Relaxed crystal structures

MgZnTe2 (R3m), relaxed in r2SCAN+rVV10:
{"group": "R3m", "cell": {"a": 4.413, "c": 21.843}, "sites": [["Mg", "3a", 0, 0, 0], ["Zn", "3a", 0, 0, 0.4994], ["Te", "3a", 0, 0, 0.1278], ["Te", "3a", 0, 0, 0.6202]]}

Mg3TeSe2 (Imm2), relaxed in r2SCAN+rVV10:
{"group": "Imm2", "cell": {"a": 4.315, "b": 12.954, "c": 6.074}, "sites": [["Mg", "2a", 0, 0, 0], ["Mg", "4d", 0, 0.3236, 0.0425], ["Te", "2b", 0.5, 0, 0.2821], ["Se", "4d", 0.5, 0.3309, 0.277]]}

Mg2ZnTeSe2 (Imm2), relaxed in r2SCAN+rVV10:
{"group": "Imm2", "cell": {"a": 4.248, "b": 12.635, "c": 6.016}, "sites": [["Zn", "2a", 0, 0, 0], ["Mg", "4d", 0, 0.3251, 0.0374], ["Te", "2b", 0.5, 0, 0.2564], ["Se", "4d", 0.5, 0.3363, 0.2773]]}

Mg3TeSe2 (Cmcm), relaxed in r2SCAN+rVV10:
{"group": "Cmcm", "cell": {"a": 3.958, "b": 20.623, "c": 13.07}, "sites": [["Te", "4a", 0, 0, 0], ["Te", "4c", 0, 0.7749, 0.25], ["Se", "8f", 0, 0.334, 0.0012], ["Se", "4c", 0, 0.112, 0.25], ["Se", "4c", 0, 0.4457, 0.25], ["Mg", "8f", 0, 0.2176, 0.1137], ["Mg", "8f", 0, 0.5596, 0.1304], ["Mg", "8f", 0, 0.8899, 0.1278]]}

Mg2CdTeSe2 (Imm2), relaxed in r2SCAN+rVV10:
{"group": "Imm2", "cell": {"a": 4.355, "b": 13.064, "c": 6.09}, "sites": [["Cd", "2a", 0, 0, 0], ["Mg", "4d", 0, 0.3224, 0.0395], ["Te", "2b", 0.5, 0, 0.2874], ["Se", "4d", 0.5, 0.3275, 0.2673]]}

Mg2CdTeSe2 (Imm2), relaxed in r2SCAN:
{"group": "Imm2", "cell": {"a": 4.37, "b": 13.119, "c": 6.121}, "sites": [["Cd", "2a", 0, 0, 0], ["Mg", "4d", 0, 0.3225, 0.0389], ["Te", "2b", 0.5, 0, 0.2872], ["Se", "4d", 0.5, 0.3275, 0.2672]]}

Mg2CdTeSe2 (Pmn21), relaxed in r2SCAN+rVV10:
{"group": "Pmn2_1", "cell": {"a": 4.341, "b": 13.109, "c": 6.066}, "sites": [["Cd", "2a", 0, 0.0964, 0], ["Mg", "2a", 0, 0.4213, 0.0421], ["Mg", "2a", 0, 0.7307, 0.0433], ["Te", "2a", 0, 0.9064, 0.7887], ["Se", "2a", 0, 0.2691, 0.7733], ["Se", "2a", 0, 0.5771, 0.7787]]}

Mg4CdZnTe2Se4 (P21), relaxed in r2SCAN+rVV10:
{"group": "P2_1", "cell": {"a": 8.601, "b": 6.035, "c": 12.855, "beta": 89.81}, "sites": [["Cd", "2a", 0.8694, 0.003, 0.092], ["Zn", "2a", 0.3811, 0.0098, 0.0938], ["Mg", "2a", 0.8759, 0.0479, 0.4192], ["Mg", "2a", 0.3751, 0.0469, 0.4181], ["Mg", "2a", 0.8701, 0.0493, 0.737], ["Mg", "2a", 0.377, 0.046, 0.7368], ["Te", "2a", 0.8646, 0.7654, 0.9065], ["Te", "2a", 0.3849, 0.7879, 0.9163], ["Se", "2a", 0.8752, 0.7727, 0.2665], ["Se", "2a", 0.3779, 0.7922, 0.2564], ["Se", "2a", 0.8737, 0.7881, 0.5789], ["Se", "2a", 0.3753, 0.786, 0.578]]}
